Relaxed structures: In0.125Al0.875N/AlN on AlN(0001)

Each layer is strained to the substrate's lattice, and an alloy is one quasirandom cell.

A superlattice of the two layers (Al45In3N48), relaxed in r2SCAN:
96
Lattice="6.204 0 0 -3.102 5.3728 0 0 0 30.2725" pbc="T T T"
N 0 1.653 0.619
N -1.67 4.549 0.619
N 1.67 4.549 0.619
N 3.102 1.791 0.702
Al 1.54 0.892 1.297
Al 4.664 0.892 1.297
In 0 3.582 1.35
Al 3.102 3.595 1.291
N 1.543 0.897 3.222
N 4.661 0.897 3.222
N 3.102 3.592 3.208
N 0 3.585 3.462
Al 3.102 1.8 3.817
Al 0 1.771 3.901
Al -1.576 4.492 3.885
Al 1.576 4.492 3.885
N 3.102 1.807 5.717
N 0 1.785 5.804
N -1.573 4.488 5.769
N 1.573 4.488 5.769
Al 0 3.609 6.339
Al 1.574 0.899 6.356
Al 4.63 0.899 6.356
Al 3.102 3.58 6.381
N 1.681 0.846 8.224
N 4.523 0.847 8.224
N 0 3.73 8.237
N 3.102 3.577 8.295
Al 3.102 1.791 8.928
Al -1.557 4.501 8.881
Al 1.557 4.501 8.881
In 0 1.79 8.957
N -1.672 4.566 10.78
N 1.672 4.566 10.78
N 3.102 1.795 10.884
N 0 1.67 11.057
Al 1.566 0.885 11.548
Al 4.638 0.885 11.548
Al 3.102 3.603 11.476
In 0 3.647 11.592
N 3.102 3.581 13.423
N 1.564 0.871 13.465
N 4.64 0.871 13.465
N 0 3.577 13.698
Al 0 1.751 14.096
Al 3.102 1.787 14.068
Al -1.574 4.475 14.128
Al 1.574 4.475 14.128
N 0 1.763 15.994
N 3.102 1.787 15.975
N -1.569 4.474 16.012
N 1.569 4.474 16.012
Al 1.552 0.89 16.597
Al 4.652 0.89 16.597
Al 0 3.569 16.563
Al 3.102 3.57 16.61
N 1.554 0.891 18.487
N 4.65 0.891 18.487
N 0 3.573 18.468
N 3.102 3.57 18.495
Al 0 1.786 19.076
Al 3.102 1.783 19.089
Al -1.547 4.469 19.075
Al 1.547 4.469 19.075
N 0 1.786 20.969
N 3.102 1.785 20.978
N -1.55 4.472 20.968
N 1.55 4.472 20.968
Al 1.55 0.889 21.566
Al 4.654 0.889 21.566
Al 0 3.577 21.566
Al 3.102 3.579 21.564
N 1.549 0.89 23.458
N 4.655 0.89 23.458
N 0 3.578 23.458
N 3.102 3.58 23.457
Al 3.102 1.787 24.045
Al 0 1.788 24.055
Al -1.55 4.473 24.055
Al 1.55 4.473 24.055
N 0 1.791 25.949
N 3.102 1.788 25.932
N -1.549 4.474 25.949
N 1.549 4.474 25.949
Al 1.556 0.896 26.535
Al 4.648 0.896 26.535
Al 3.102 3.574 26.535
Al 0 3.579 26.553
N 1.56 0.9 28.422
N 4.644 0.9 28.422
N 3.102 3.571 28.423
N 0 3.581 28.459
Al 0 1.77 29.017
Al 3.102 1.79 29.048
Al -1.568 4.487 29.017
Al 1.568 4.487 29.017
